Computed properties of Fr2TeS2 (Cmc21)

The starting structure is a guess, made by putting other elements into another crystal's structure, with its cell estimated from like compounds, by learned potentials and a fit to DFT's volumes.

How was it computed?
VASP relaxed the cell in HSE06, with PBE PAW potentials (S, Te_GW, Fr_sv), a 450 eV cutoff, Gaussian smearing of 0.02 eV, 25% exact exchange screened at 0.2 1/Å, Pulay mixing, and energies, forces and stresses corrected to twice the k-points along each axis by r2SCAN's change. A copy was also relaxed with r2SCAN (VASP).

Computing times, on virtual CPUs of a shared Intel Xeon server
Method | k-points | One run
HSE06 (VASP) | 2×2×2 | 6.1 min on 2 CPUs
r2SCAN (VASP) | 4×4×3 | 3.7 min on 2 CPUs
r2SCAN+rVV10 (VASP) | 4×4×3 | 10 min on 1 CPU
TASK (VASP) | 4×4×3 | 6 min on 1 CPU
One run is the wall time to compute the 10-atom cell from scratch, at fixed geometry with those k-points, plus any analysis of its bands, orbitals and charges, which differs between methods. Semilocal runs correct the energies, forces and stresses of HSE06 (VASP) for a coarse k-mesh, and a single run's time leaves them out.

Spin-orbit coupling is left out of the properties listed below, though the crystal holds Te. The formation energy's elemental references include the S8 molecule. The HSE06 k-mesh is coarse, which can put its gap about 0.05 eV off.

Where are the atoms?
The crystal is orthorhombic (Cmc21). Its primitive cell in extended XYZ format, in Å:
10
Lattice="4.0279 -5.8268 0 4.0279 5.8268 0 0 0 8.4895" pbc="T T T"
S 5.877 -1.911 2.75
S 2.179 1.911 6.995
S 2.179 -1.911 2.75
S 5.877 1.911 6.995
Te 4.028 -2.518 1.362
Te 4.028 2.518 5.607
Fr 4.028 -5.044 4.234
Fr 4.028 5.044 8.479
Fr 4.028 -1.232 5.913
Fr 4.028 1.232 1.668

What is known of its stability?
At 0 K, PBEsol in the program VASP finds no imaginary vibration at the zone centre.

What does the calculation predict?
Band gap (eV): HSE06 gives 2.18, r2SCAN gives 1.54
Formation energy (eV/atom): HSE06 gives −0.841, r2SCAN gives −0.963
Volume per atom (Å³): HSE06 gives 39.85, r2SCAN gives 39.16

In HSE06 the gap is nearly direct; the valence edge is mainly Te p and S p. PBEsol in the program VASP disagrees on the volume per atom, giving 35.71 Å³.